Relaxed structures: amorphous Hf77Zr17Si6 oxynitride with 18% N

A learned potential made each cell by melting and quenching, and DFT then relaxed it at 0 K.

A cell of the glass, with its volume free (Hf28N12O54Si2Zr6), relaxed in r2SCAN+rVV10:
102
Lattice="10.9855 0 0 0 10.9855 0 0 0 10.9855" pbc="T T T"
O 7.452 2.673 0.311
N 2.321 7.206 0.314
Hf 8.814 5.237 0.432
N 9.821 7.077 0.465
Hf 2.104 5.145 0.56
O 2.573 0.982 0.881
Hf 8.353 9.16 0.879
Zr 5.495 6.438 0.974
Hf 0.645 8.228 0.95
O 10.304 9.855 1.004
O 1.7 3.199 1.059
O 5.42 0.554 1.189
O 6.965 5.138 1.226
Hf 0.549 0.464 1.334
Hf 3.805 10.418 1.326
O 9.645 1.584 1.401
N 3.896 4.995 1.382
N 6.657 8.152 1.461
O 1.773 9.782 1.723
Hf 7.064 1.428 1.844
O 9.685 4.37 2.008
Hf 3.657 2.666 2.086
O 5.647 2.918 2.399
O 1.422 5.54 2.426
O 8.042 10.608 2.466
O 0.188 7.681 2.825
O 4.385 9.312 2.926
O 3.707 0.928 3.2
O 0.587 1.248 3.185
Zr 9.959 2.634 3.244
N 5.4 6.354 3.181
O 7.92 2.682 3.303
Zr 3.352 5.653 3.344
Hf 10.552 5.681 3.34
Hf 6.765 4.471 3.357
Hf 6.09 8.263 3.418
N 3.217 3.744 3.949
O 8.376 5.642 4.021
O 10.924 3.975 4.267
Hf 8.58 10.367 4.399
O 2.677 7.218 4.54
O 7.922 8.348 4.507
O 10.528 9.828 4.473
O 6.364 10.44 4.501
Hf 0.895 8.347 4.576
Hf 4.187 10.599 4.561
O 9.618 1.215 4.893
O 2.204 10.093 4.924
Hf 0.748 0.556 5.13
O 5.989 4.218 5.089
N 10.638 6.654 5.183
O 4.931 8.616 5.358
Si 2.69 3.441 5.522
O 1.875 2.063 5.67
Hf 8.541 6.805 5.761
O 7.236 1.88 6.2
O 1.996 4.773 6.358
Hf 3.474 7.706 6.416
O 8.26 10.384 6.396
O 4.717 0.029 6.5
Hf 6.394 9.666 6.508
O 3.956 3.312 6.641
O 1.406 8.179 6.592
Zr 6.126 3.338 6.805
Hf 9.001 1.394 6.933
O 7.778 5.159 6.938
O 10.95 0.285 6.989
O 4.669 6.218 6.972
Hf 0.612 6.365 6.99
O 7 7.77 7.015
O 10.058 3.054 7.174
O 9.724 7.499 7.328
O 3.961 8.982 7.897
Zr 3.489 4.817 8.023
O 2.478 6.662 8.199
Hf 9.124 4.343 8.325
Zr 6.331 6.41 8.43
O 6.459 10.336 8.506
Hf 4.3 10.975 8.512
O 5.347 1.716 8.561
O 10.734 5.628 8.635
N 2.447 0.752 8.736
O 7.871 2.737 8.711
N 5.494 4.456 8.7
O 9.04 0.382 8.803
Hf 0.677 10.82 8.806
Hf 9.534 7.374 9.347
Si 7.815 10.4 9.39
N 8.061 5.939 9.528
O 2.32 4.19 9.588
Hf 3.05 8.077 9.664
O 0.978 8.963 9.659
N 8.322 8.892 9.802
O 4.956 7.031 9.905
Hf 5.888 2.915 9.971
Hf 2.203 2.228 10.231
N 0.273 1.189 10.298
O 9.729 3.802 10.279
Hf 9.226 1.853 10.415
O 3.928 9.813 10.371
O 7.769 0.124 10.899
O 4.164 2.661 10.902

A cell of the glass, with its volume free (Hf28N12O54Si2Zr6), relaxed in r2SCAN+rVV10:
102
Lattice="10.8849 0 0 0 10.8849 0 0 0 10.8849" pbc="T T T"
O 1.551 0.525 0.14
O 1.268 3.156 0.083
O 3.583 4.918 0.186
O 8.341 4.305 0.319
O 1.019 5.931 0.28
N 4.855 2.079 0.363
Hf 10.312 4.319 0.624
Zr 10.469 8.171 0.616
O 9.574 10.062 0.551
O 4.294 10.279 0.586
Hf 5.496 8.557 1.034
Hf 7.756 6.271 1.058
Hf 2.746 6.634 1.209
O 1.876 8.517 1.371
O 7.096 1.449 1.524
O 9.762 6.187 1.593
Hf 9.089 0.775 1.673
Hf 1.278 1.703 1.819
O 10.185 2.64 1.79
O 6.349 4.995 1.863
Hf 4.914 0.852 2.092
O 7.167 7.869 2.187
O 4.418 7.224 2.268
O 5.742 9.965 2.605
N 0.092 0.327 2.696
N 2.841 0.437 2.738
O 10.734 8.352 2.703
O 2.356 5.724 3.052
Hf 1.586 9.564 3.177
O 1.803 2.916 3.41
Si 6.713 4.922 3.402
O 8.427 10.739 3.412
O 10.556 4.785 3.666
O 8.156 5.7 3.667
O 4.873 1.921 3.82
Hf 9.946 6.872 3.773
O 7.253 3.427 3.956
Zr 7.047 9.249 4.022
Hf 4 6.816 4.184
O 2.672 8.297 4.264
Zr 1.519 4.572 4.458
N 5.531 5.259 4.529
Hf 10.1 0.272 4.561
Hf 2.965 1.436 4.572
O 8.723 8.186 4.616
Hf 9.083 4.005 4.835
O 0.629 9.765 5.028
N 5.475 7.928 5.124
O 9.517 2.102 5.2
Hf 5.616 3.19 5.274
O 3.428 3.219 5.537
O 6.467 10.471 5.508
O 1.077 1.239 5.657
O 2.747 5.751 5.705
N 10.761 6.774 5.724
N 3.519 0.017 5.852
O 10.735 4.111 6.187
O 9.101 10.425 6.168
Zr 6.494 6.409 6.298
O 6.749 2.124 6.415
O 8.224 5.079 6.354
Hf 4.851 9.495 6.411
Hf 9.562 8.431 6.564
O 7.503 8.174 6.854
Hf 1.771 10.341 6.855
O 5.417 4.552 6.979
Hf 1.753 7.139 6.964
Zr 10.786 2.17 7.063
Hf 7.497 0.493 7.211
O 3.104 8.631 7.176
Hf 3.524 4.212 7.322
O 0.545 8.784 7.391
Hf 9.925 5.422 7.672
O 9.155 1.504 8.007
O 1.422 3.285 7.998
O 5.947 10.144 8.003
O 5.844 7.043 8.149
O 9.098 7.096 8.179
N 0.719 0.657 8.292
N 3.108 5.893 8.358
O 0.72 6.197 8.368
O 8.667 9.813 8.602
Hf 7.455 8.213 9.036
N 3.327 10.879 8.979
N 3.516 3.229 9.139
O 6.706 1.473 9.164
Hf 2.136 1.644 9.421
O 10.319 4.39 9.436
Hf 9.973 0.077 9.522
Hf 1.674 4.761 9.544
Hf 4.737 6.222 9.598
Hf 5.259 0.182 9.738
O 0.57 9.089 9.994
O 5.837 4.288 10.075
Zr 2.534 9.509 10.395
O 6.501 9.545 10.406
Si 4.441 3.529 10.504
O 9.016 1.551 10.604
O 8.763 7.587 10.595
N 3.787 7.75 10.589
O 6.366 7.001 10.657
Hf 7.155 2.631 10.764

A cell of the glass, with its volume free (Hf27N12O54Si3Zr6), relaxed in r2SCAN+rVV10:
102
Lattice="10.7682 0 0 0 10.7682 0 0 0 10.7682" pbc="T T T"
O 4.583 0.253 0.013
Hf 8.217 3.989 0.034
Hf 6.239 1.571 0.274
N 6.459 8.253 0.309
O 4.328 2.579 0.57
O 10.081 6.065 0.604
O 3.007 4.999 0.69
Hf 0.249 8.889 0.822
O 1.721 10.451 0.798
N 7.264 5.594 0.874
Zr 4.852 9.335 1.035
O 1.689 2.26 1.124
O 9.018 8.706 1.26
O 1.943 7.671 1.44
N 6.696 10.698 1.396
O 7.209 2.863 1.533
O 10.155 1.332 1.867
O 9.579 3.931 2.048
Hf 7.555 7.528 2.022
Zr 3.037 3.471 2.083
Si 9.96 5.536 2.131
Hf 1.296 0.699 2.496
Hf 6.768 4.686 2.706
O 0.315 9.41 2.881
O 3.118 1.326 3.011
O 4.842 4.145 2.976
O 0.398 6.173 3.039
O 5.967 6.604 2.978
N 3.983 9.014 3.022
Si 7.014 10.589 3.039
N 8.646 6.106 3.117
O 6.778 8.961 3.344
Hf 2.049 7.971 3.491
Hf 9.4 2.402 3.595
N 8.437 0.369 3.72
O 2.289 4.046 3.76
O 5.814 0.63 3.942
O 7.545 3.365 4.054
O 0.272 1.201 4.315
O 3.444 6.779 4.308
Hf 3.867 10.673 4.33
Hf 5.281 7.805 4.472
Hf 9.863 9.963 4.499
O 1.913 9.97 4.613
O 10.087 4.083 4.804
Hf 3.84 4.78 4.762
Hf 9.913 6.263 4.772
O 9.225 8.183 5.134
O 1.05 7.103 5.24
Hf 6.611 2.078 5.283
O 5.5 5.972 5.438
O 8.787 1.915 5.682
N 5.034 3.277 5.726
O 3.287 1.209 5.798
O 6.811 8.55 5.962
N 4.44 9.426 6.003
Hf 1.356 0.677 6.13
O 8.387 5.655 6.204
O 2.741 4.721 6.511
O 10.268 10.532 6.458
O 6.624 0.451 6.629
Hf 9.237 3.736 6.599
Si 5.947 9.698 6.744
Zr 6.247 4.884 6.936
O 1.514 2.457 7.037
O 7.313 3.139 7.098
Zr 1.582 6.317 7.053
Hf 3.574 2.683 7.214
Hf 8.256 7.697 7.181
O 10.72 4.79 7.543
Hf 8.433 0.884 7.642
N 10.365 7.364 7.559
O 1.71 10.018 7.6
O 6.559 6.685 7.876
O 9.855 2.296 7.99
O 2.835 7.495 8.043
N 8.535 9.643 8.044
O 4.762 4.225 8.107
Hf 3.625 9.407 8.184
Hf 10.681 9.282 8.298
O 5.679 9.456 8.335
O 3.642 0.862 8.447
Hf 0.832 3.353 8.779
O 8.365 5.113 9.102
O 1.422 5.501 9.248
O 2.838 3.147 9.277
Hf 10.141 6.176 9.31
O 0.986 1.383 9.488
O 8.514 7.601 9.478
N 7.967 1.07 9.81
Hf 6.688 6.608 9.912
O 0.729 7.904 9.868
O 6.362 3.495 9.988
O 4.663 6.228 10.001
Hf 4.447 4.216 10.07
O 10.173 3.468 10.244
O 3.589 8.738 10.182
Hf 8.033 9.605 10.249
N 10.109 10.102 10.17
Hf 2.843 1.259 10.368
Zr 2.624 6.862 10.386
Zr 10.072 1.348 10.616

A cell of the glass, with its volume free (Hf28N12O54Si2Zr6), relaxed in r2SCAN+rVV10:
102
Lattice="10.815 0 0 0 10.815 0 0 0 10.815" pbc="T T T"
Hf 8.874 8.032 0.244
Zr 0.152 0.639 0.263
Hf 2.557 2.758 0.287
O 4.622 4.64 0.256
Hf 0.385 5.747 0.265
O 7.02 7.431 0.559
O 7.074 4.871 1.045
Hf 3.328 6.135 0.95
Hf 2.669 9.414 1.066
O 4.334 2.161 1.19
O 7.783 2.24 1.246
N 1.85 4.456 1.241
O 4.665 10.368 1.188
O 10.016 4.339 1.303
O 8.16 9.685 1.283
Zr 6.261 9.036 1.418
O 0.659 9.708 1.35
O 1.196 1.903 1.637
O 1.535 7.121 1.63
O 9.698 6.808 1.711
Hf 5.568 3.842 1.902
O 3.984 7.998 2.058
O 9.908 0.722 2.252
Hf 8.545 5.084 2.517
Hf 0.59 3.539 2.647
Hf 8.014 0.864 2.825
N 4.258 5.297 2.912
O 2.622 10.702 2.868
O 5.975 2.085 3.001
O 6.561 7.933 3.148
O 6.43 10.423 3.085
Hf 4.542 0.456 3.195
Hf 0.246 7.106 3.294
Zr 0.676 10.536 3.305
O 6.875 4.37 3.55
O 9.605 3.757 3.749
Hf 4.794 7.19 3.724
O 1.095 5.416 3.852
O 2.031 3.024 4.099
O 9.273 6.266 4.185
N 0.923 8.728 4.295
Hf 2.97 4.798 4.547
O 8.584 10.096 4.472
O 7.885 1.667 4.712
N 4.622 9.675 4.733
O 0.168 1.076 4.75
O 4.48 1.563 4.838
Hf 6.168 2.883 4.89
Hf 6.693 9.22 4.932
O 3.316 6.761 5.111
O 6.1 7.299 5.467
Hf 9.169 4.763 5.614
O 4.678 4.315 5.675
Hf 9.332 0.584 5.891
Hf 1.258 2.432 5.934
Hf 2.277 8.398 5.963
O 7.474 3.909 6.089
Zr 4.387 0.221 6.433
O 10.334 3.427 6.548
O 2.014 4.333 6.497
O 2.413 10.181 6.757
O 6.472 10.202 6.84
N 2.878 1.836 6.953
O 5.537 2.123 6.96
Zr 5.229 6.32 7.056
N 0.968 7.52 7.25
O 9.286 9.85 7.159
O 0.291 1.148 7.312
O 4.001 8.067 7.287
O 8.931 5.649 7.422
O 8.417 1.505 7.453
Hf 3.956 3.488 7.577
O 3.541 5.502 7.936
Zr 7.005 3.102 7.983
Hf 1.559 5.781 8.112
N 5.831 4.662 8.376
Hf 10.527 8.753 8.408
O 6.17 7.284 8.532
Hf 2.113 0.654 8.558
Hf 10.247 2.531 8.608
Hf 7.69 10.635 8.593
O 4.144 10.712 8.596
Si 9.159 5.144 8.961
N 10.805 4.774 9.144
Hf 4.633 8.6 9.103
O 0.642 10.201 9.312
O 3.759 2.445 9.382
N 8.474 3.592 9.446
O 8.68 9.066 9.367
N 6.657 1.613 9.617
N 1.046 2.139 9.732
O 6.103 9.849 9.944
N 9.27 1.089 9.975
O 2.145 6.054 10.025
O 8.441 6.19 9.95
Hf 6.24 5.824 10.138
O 10.648 7.545 10.059
O 2.925 8.729 10.111
Hf 4.859 0.844 10.323
Si 8.051 2.185 10.459
O 4.713 7.093 10.544
O 2.62 0.448 10.754

A cell of the glass, with its volume free (Hf28N12O54Si2Zr6), relaxed in r2SCAN+rVV10:
102
Lattice="10.8141 0 0 0 10.8141 0 0 0 10.8141" pbc="T T T"
Si 3.283 4.837 0.124
N 7.849 7.904 0.114
Hf 10.16 10.747 0.22
Hf 2.457 0.527 0.772
Hf 0.379 3.218 0.786
N 5.187 6.587 0.762
O 8.297 10.768 0.822
O 6.139 3.429 0.929
O 0.175 7.339 0.865
Hf 4.205 8.443 0.989
Hf 7.638 1.966 1.127
Zr 9.081 6.795 1.346
O 4.048 1.777 1.507
N 9.71 2.01 1.461
O 5.804 9.541 1.683
O 0.666 10.396 1.742
N 3.304 4.6 1.793
O 0.001 4.822 1.904
O 1.552 2.038 2.019
Zr 5.5 5.015 2.121
Zr 1.591 6.11 2.122
N 3.367 10.106 2.134
O 7.52 5.613 2.33
O 2.931 7.599 2.402
Hf 4.995 0.367 2.804
O 6.83 1.326 2.847
O 8.612 7.84 3.029
Hf 10.559 1.264 3.313
Hf 2.979 2.958 3.303
Hf 1.897 9.23 3.252
O 0.514 7.79 3.435
O 9.174 10.501 3.58
O 4.912 3.702 3.708
O 5.319 6.338 3.805
O 2.425 4.968 4.102
O 3.614 1.115 4.158
Hf 7.385 6.551 4.18
O 0.809 10.584 4.387
O 9.01 2.062 4.492
N 1.067 2.439 4.527
Zr 9.822 8.759 4.515
O 5.816 10.243 4.467
Hf 7.661 0.408 4.786
O 7.343 4.813 5.079
Hf 4.291 5.089 5.073
O 2.746 9.024 5.149
O 8.956 7.071 5.375
Hf 4.747 8.737 5.383
O 3.269 3.155 5.612
O 6.525 7.831 5.582
Zr 1.998 0.946 5.673
Zr 1.266 4.196 5.731
O 0.794 6.206 5.755
Hf 8.349 3.333 5.863
O 10.057 4.368 6.068
O 3.958 6.911 6.065
N 8.531 9.96 6.222
N 6.823 1.765 6.259
O 0.143 8.499 6.268
Hf 4.868 2.302 6.665
O 5.167 4.419 6.792
Hf 1.963 7.467 6.812
Hf 9.838 6.292 6.99
O 0.485 0.54 7.089
O 3.541 0.747 7.092
O 5.009 9.326 7.202
O 2.607 5.278 7.274
Hf 7.22 8.673 7.324
O 9.06 2.383 7.542
O 1.317 3.13 7.567
Hf 10.255 9.631 7.775
O 8.926 7.932 7.993
O 8.517 5.01 8.089
Hf 4.483 5.893 8.09
O 1.687 9.235 8.089
Hf 7.481 1.353 8.386
N 0.562 6.58 8.394
O 6.205 6.958 8.375
Hf 10.788 1.937 8.475
O 5.546 2.201 8.519
O 3.267 7.506 8.579
Hf 3.597 9.854 8.69
O 7.088 10.178 8.7
Hf 1.452 4.779 8.931
O 9.399 0.466 9.071
Si 8.863 4.227 9.479
N 10.51 3.81 9.66
N 4.503 4.612 9.715
O 7.986 2.859 9.816
O 10.561 9.2 9.816
O 3.594 0.776 9.888
Hf 1.273 7.807 9.928
O 5.021 9.107 10.003
Hf 6.712 6.413 10.241
O 0.79 1.232 10.307
Hf 4.796 2.46 10.394
O 2.373 3.436 10.428
O 6.322 1.046 10.628
O 2.572 9.287 10.61
O 8.393 5.264 10.678
N 2.09 6.005 10.696
Hf 6.844 9.703 10.74

A cell of the glass, with its volume free (Hf28N12O56Si2Zr7), relaxed in r2SCAN+rVV10:
105
Lattice="10.7545 0 0 0 10.7545 0 0 0 10.7545" pbc="T T T"
N 8.904 1.619 0.088
Hf 4.705 4.659 0.196
Zr 8.467 5.569 0.159
O 9.791 7.183 0.267
O 3.967 9.178 0.523
Hf 0.08 0.091 0.648
O 2.71 4.758 0.643
O 1.716 7.416 0.55
Hf 8.424 8.68 0.572
Hf 6.934 2.265 0.688
N 5.709 0.551 1.098
O 4.787 2.896 1.075
Hf 5.556 7.699 1.106
O 0.15 3.036 1.208
O 0.228 5.356 1.211
Hf 3.68 1.183 1.259
N 7.406 6.898 1.366
O 1.885 10.537 1.607
O 8.126 4.167 1.744
O 10.159 9.113 1.762
O 3.806 7.124 2.036
Hf 0.286 7.192 2.016
O 5.346 5.252 2.164
O 7.821 9.841 2.178
Hf 1.567 4.084 2.283
O 2.38 2.203 2.482
Hf 3.078 8.958 2.456
N 10.414 0.852 2.591
Zr 9.481 2.67 2.716
O 7.46 1.857 2.774
O 3.929 10.738 2.925
Hf 6.121 0.117 3.044
Hf 7.194 5.562 3.002
O 5.563 8.832 2.978
O 1.808 6.019 3.171
O 9.263 6.455 3.161
O 1.249 8.634 3.403
Hf 9.335 10.055 3.561
Hf 1.523 0.721 3.675
O 0.063 4.013 3.654
Hf 3.859 5.916 3.656
O 3.127 4.023 4.106
O 5.353 1.645 4.443
N 5.844 6.634 4.434
O 7.067 4.182 4.497
N 3.556 8.061 4.463
Si 5.252 8.245 4.535
O 7.695 0.074 4.647
Si 9.412 6.895 4.732
O 9.234 2.277 4.85
N 9.047 8.497 4.908
O 0.148 10.647 4.956
Hf 7.2 2.246 5.056
O 1.295 2.296 5.076
O 0.182 6.47 5.147
O 2.99 0.42 5.166
Zr 1.719 7.799 5.281
Hf 1.086 4.441 5.416
Hf 3.715 2.438 5.455
O 8.577 5.847 5.639
N 5.585 9.393 5.714
O 2.588 5.939 5.882
Hf 6.502 5.538 6.124
Zr 10.438 1.39 6.34
Hf 7.723 9.439 6.27
N 5.107 3.906 6.431
Hf 3.836 10.095 6.61
O 2.493 3.463 6.893
O 10.583 4.512 6.887
O 1.991 8.981 6.89
O 7.239 1.81 6.993
O 7.436 7.493 6.99
N 9.365 10.464 7.18
O 4.1 1.246 7.329
O 5.12 6.432 7.443
Hf 3.593 5.112 7.532
O 1.265 0.755 7.559
O 7.546 4.586 7.655
Hf 9.245 5.854 7.679
O 10.388 7.52 7.879
Hf 0.178 9.423 8.075
O 9.646 2.144 8.203
Zr 6.185 3.156 8.222
O 6.889 9.874 8.201
Zr 2.453 1.976 8.646
Zr 6.265 7.784 8.643
O 4.311 9.171 8.553
Hf 8.335 0.681 8.822
O 2.497 6.431 8.856
O 4.258 3.843 9.07
O 1.48 3.718 9.331
O 7.85 6.628 9.301
N 6.509 1.523 9.495
O 9.95 4.897 9.518
O 1.371 9.477 9.689
Hf 2.885 8.252 9.818
O 9.503 9.908 9.886
Hf 5.427 10.571 9.851
O 3.605 0.931 10.004
Hf 10.362 2.829 9.968
O 0.976 1.342 10.086
Hf 1.203 5.55 10.19
O 4.91 6.68 10.21
O 6.685 4.138 10.298
N 6.541 8.914 10.493
